Relaxed surfaces of Al2CdTe4 (I-42m)

Miller indices refer to the conventional cell with roughly a = 6.1 Å, c = 12.0 Å. A slab's termination, or an adsorbate's site, needn't be the most stable one. Unless it was free, the lattice is the bulk crystal's, which may come from another functional.

A (103) slab (12 Al, 6 Cd and 24 Te atoms), relaxed in r2SCAN+rVV10 with the first 14 atoms held:
42
Lattice="5.8839 0 0 -2.9419 10.7566 0 0 0 33.5615" pbc="T T F"
Te -1.652 6.537 13.917
Al 2.942 8.787 14.258
Te -1.29 10.742 14.806
Cd 0 2.202 15.099
Te 1.652 4.419 15.392
Al 0 6.374 15.94
Te 1.29 8.624 16.281
Te 4.232 1.709 17.28
Al 2.942 3.96 17.622
Te -1.29 5.914 18.169
Cd 2.942 8.131 18.462
Te -1.29 10.348 18.756
Al 0 1.546 19.303
Te 1.29 3.797 19.645
Te 1.586 5.495 6.791
Te 1.372 9.731 6.924
Al 0.426 7.56 7.721
Te 4.676 3.254 8.48
Cd 3.292 0.824 8.589
Al 2.961 5.22 8.952
Te -1.641 7.536 9.33
Te 1.292 0.568 10.471
Al 0.042 2.882 10.763
Te 1.687 4.859 11.265
Cd -0.095 7.012 11.624
Te 1.627 9.207 12.002
Al 2.933 0.434 12.541
Te 4.282 2.68 12.835
Te 1.34 7.654 20.727
Al -0.009 9.899 21.021
Te 4.568 1.127 21.559
Cd 2.847 3.322 21.937
Te -1.255 5.475 22.296
Al 2.984 7.451 22.799
Te -1.65 9.765 23.09
Te 1.301 2.797 24.232
Al 0.019 5.113 24.61
Cd 0.35 9.509 24.973
Te 1.735 7.08 25.081
Al 3.368 2.774 25.84
Te 4.314 0.603 26.638
Te 4.528 4.838 26.77
